Relaxed crystal structures

FeTiAsSe2 (P63/mmc), relaxed in r2SCAN+rVV10:
{"group": "P6_3/mmc", "cell": {"a": 3.812, "c": 15.482}, "sites": [["Fe", "2c", "1/3", "2/3", 0.25], ["Ti", "2a", 0, 0, 0], ["As", "2b", 0, 0, 0.25], ["Se", "4f", "1/3", "2/3", 0.0922]]}

FeTiAsSe2 (C2/m), relaxed in r2SCAN+rVV10:
{"group": "C2/m", "cell": {"a": 13.059, "b": 3.502, "c": 8.334, "beta": 100.82}, "sites": [["Fe", "4i", 0.8619, 0, 0.1667], ["Ti", "4i", 0.6815, 0, 0.3467], ["As", "4i", 0.4918, 0, 0.1457], ["Se", "4i", 0.1246, 0, 0.532], ["Se", "4i", 0.7859, 0, 0.8575]]}

FeTiAsSe2 (P21/m), relaxed in r2SCAN+rVV10:
{"group": "P2_1/m", "cell": {"a": 6.709, "b": 3.526, "c": 9.268, "beta": 102.82}, "sites": [["Ti", "2e", 0.8775, 0.25, 0.3416], ["Fe", "2e", 0.6323, 0.75, 0.0686], ["As", "2e", 0.4915, 0.25, 0.1885], ["Se", "2e", 0.9829, 0.75, 0.1747], ["Se", "2e", 0.2399, 0.25, 0.4948]]}

FeTiAsSe2 (P21/m), relaxed in r2SCAN+rVV10:
{"group": "P2_1/m", "cell": {"a": 6.136, "b": 3.582, "c": 17.387, "beta": 91}, "sites": [["Fe", "2e", 0.7859, 0.25, 1.0059], ["As", "2e", 0.934, 0.75, 0.085], ["As", "2e", 0.4209, 0.25, 0.059], ["Fe", "2e", 0.737, 0.25, 0.147], ["Se", "2e", 0.5656, 0.75, 0.2361], ["Se", "2e", 0.0781, 0.25, 0.2379], ["Ti", "2e", 0.7507, 0.25, 0.3255], ["Ti", "2e", 0.2377, 0.75, 0.3296], ["Se", "2e", 0.9109, 0.75, 0.4141], ["Se", "2e", 0.4155, 0.25, 0.4124]]}

FeTiAsSe2 (P2/m), relaxed in r2SCAN+rVV10:
{"group": "P2/m", "cell": {"a": 6.095, "b": 3.512, "c": 16.857, "beta": 89.59}, "sites": [["Fe", "1a", 0, 0, 0], ["As", "2n", 0.1513, 0.5, 0.0767], ["As", "2m", 0.6335, 0, 0.0552], ["Fe", "2n", 0.4869, 0.5, 0.1426], ["Se", "2m", 0.3336, 0, 0.2324], ["Se", "2n", 0.8384, 0.5, 0.2199], ["Ti", "2m", -0.0218, 0, 0.3173], ["Ti", "2n", 0.524, 0.5, 0.3216], ["Se", "2n", 0.168, 0.5, 0.407], ["Se", "2m", 0.6638, 0, 0.4161], ["Fe", "1c", 0, 0, 0.5]]}

FeTiAsSe2 (P21/m), relaxed in r2SCAN+rVV10:
{"group": "P2_1/m", "cell": {"a": 6.11, "b": 3.473, "c": 70.682, "beta": 89.84}, "sites": [["Fe", "2e", 0.7945, 0.25, 0.0004], ["As", "2e", 0.9223, 0.75, 0.0224], ["As", "2e", 0.4222, 0.25, 0.016], ["Fe", "2e", 0.7041, 0.25, 0.0389], ["Fe", "2e", 0.2931, 0.75, 0.0381], ["As", "2e", 0.5747, 0.75, 0.061], ["As", "2e", 0.0752, 0.25, 0.0545], ["Fe", "2e", 0.7918, 0.25, 0.0773], ["Fe", "2e", 0.2028, 0.75, 0.0766], ["As", "2e", 0.9217, 0.75, 0.0997], ["As", "2e", 0.4173, 0.25, 0.0928], ["Fe", "2e", 0.701, 0.25, 0.1157], ["Fe", "2e", 0.2828, 0.75, 0.1153], ["As", "2e", 0.569, 0.75, 0.1369], ["As", "2e", 0.0733, 0.25, 0.131], ["Fe", "2e", 0.7799, 0.25, 0.1537], ["Se", "2e", 0.9527, 0.75, 0.1744], ["Se", "2e", 0.4397, 0.25, 0.1752], ["Ti", "2e", 0.7671, 0.25, 0.1969], ["Ti", "2e", 0.2848, 0.75, 0.1978], ["Se", "2e", 0.61, 0.75, 0.2191], ["Se", "2e", 0.1041, 0.25, 0.2185], ["Se", "2e", 0.9366, 0.75, 0.2616], ["Se", "2e", 0.4363, 0.25, 0.2616], ["Ti", "2e", 0.768, 0.25, 0.2834], ["Ti", "2e", 0.268, 0.75, 0.2834], ["Se", "2e", 0.5995, 0.75, 0.3051], ["Se", "2e", 0.0994, 0.25, 0.3051], ["Se", "2e", 0.9293, 0.75, 0.3482], ["Se", "2e", 0.4293, 0.25, 0.3482], ["Ti", "2e", 0.7608, 0.25, 0.37], ["Ti", "2e", 0.2608, 0.75, 0.37], ["Se", "2e", 0.5923, 0.75, 0.3917], ["Se", "2e", 0.0923, 0.25, 0.3917], ["Se", "2e", 0.9221, 0.75, 0.4349], ["Se", "2e", 0.4221, 0.25, 0.4349], ["Ti", "2e", 0.7536, 0.25, 0.4567], ["Ti", "2e", 0.2536, 0.75, 0.4567], ["Se", "2e", 0.5851, 0.75, 0.4784], ["Se", "2e", 0.0851, 0.25, 0.4784]]}

FeTiAsSe2 (Pm), relaxed in r2SCAN+rVV10:
{"group": "Pm", "cell": {"a": 6.171, "b": 3.511, "c": 17.479, "beta": 89.73}, "sites": [["Se", "1b", 0.583, 0.5, 0.007], ["Se", "1a", 0.0792, 0, 0.9897], ["Fe", "1a", 0.777, 0, 0.0752], ["Fe", "1b", 0.2187, 0.5, 0.0686], ["As", "1b", 0.9297, 0.5, 0.1602], ["As", "1a", 0.4143, 0, 0.1383], ["Fe", "1a", 0.7142, 0, 0.2245], ["Fe", "1b", 0.2808, 0.5, 0.2265], ["As", "1b", 0.5834, 0.5, 0.3089], ["As", "1a", 0.0773, 0, 0.2978], ["Ti", "1a", 0.7563, 0, 0.397], ["Ti", "1b", 0.243, 0.5, 0.3966], ["Se", "1b", 0.9166, 0.5, 0.4836], ["Se", "1a", 0.4137, 0, 0.4794], ["Se", "1b", 0.5818, 0.5, 0.6524], ["Se", "1a", 0.0833, 0, 0.653], ["Ti", "1a", 0.7489, 0, 0.7393], ["Ti", "1b", 0.2492, 0.5, 0.7401], ["Se", "1b", 0.9144, 0.5, 0.8266], ["Se", "1a", 0.4169, 0, 0.8273]]}

FeTiAsSe2 (P21/m), relaxed in r2SCAN+rVV10:
{"group": "P2_1/m", "cell": {"a": 6.122, "b": 3.54, "c": 17.639, "beta": 95.56}, "sites": [["Fe", "2e", 0.0838, 0.25, 0.1414], ["Fe", "2e", 0.3112, 0.25, 0.8598], ["Ti", "2e", 0.2152, 0.25, 0.3278], ["Ti", "2e", 0.3029, 0.25, 0.6697], ["As", "2e", 0.7035, 0.25, 0.9185], ["As", "2e", 0.7617, 0.25, 0.0555], ["Se", "2e", 0.5151, 0.25, 0.235], ["Se", "2e", 0.6085, 0.25, 0.585], ["Se", "2e", 0.8952, 0.25, 0.4126], ["Se", "2e", 0.9907, 0.25, 0.7623]]}

FeTiAsSe2 (C2/m), relaxed in r2SCAN+rVV10:
{"group": "C2/m", "cell": {"a": 12.639, "b": 3.535, "c": 8.581, "beta": 101.85}, "sites": [["Fe", "4i", 0.847, 0, 0.1729], ["Ti", "4i", 0.6734, 0, 0.3404], ["Se", "4i", 0.4811, 0, 0.1794], ["Se", "4i", 0.1271, 0, 0.5255], ["As", "4i", 0.7977, 0, 0.8715]]}

FeTiAsSe2 (P21/m), relaxed in r2SCAN+rVV10:
{"group": "P2_1/m", "cell": {"a": 5.766, "b": 3.477, "c": 36.573, "beta": 90.57}, "sites": [["Fe", "2e", 0.0009, 0.25, 0.3846], ["Fe", "2e", 0.0075, 0.25, 0.5477], ["Fe", "2e", 0.5047, 0.25, 0.3728], ["Fe", "2e", 0.5081, 0.25, 0.5331], ["Ti", "2e", 0.4981, 0.25, 0.2126], ["Ti", "2e", 0.5002, 0.25, 0.0426], ["Ti", "2e", 0.4998, 0.25, 0.8723], ["Ti", "2e", 0.5034, 0.25, 0.7031], ["As", "2e", 0.2104, 0.25, 0.4871], ["As", "2e", 0.2271, 0.25, 0.6476], ["As", "2e", 0.7106, 0.25, 0.432], ["As", "2e", 0.7144, 0.25, 0.5932], ["Se", "2e", 0.2276, 0.25, 0.3239], ["Se", "2e", 0.2377, 0.25, 0.1556], ["Se", "2e", 0.2385, 0.25, 0.9858], ["Se", "2e", 0.2396, 0.25, 0.8156], ["Se", "2e", 0.7594, 0.25, 0.2693], ["Se", "2e", 0.7617, 0.25, 0.0992], ["Se", "2e", 0.7615, 0.25, 0.9292], ["Se", "2e", 0.7653, 0.25, 0.7599]]}
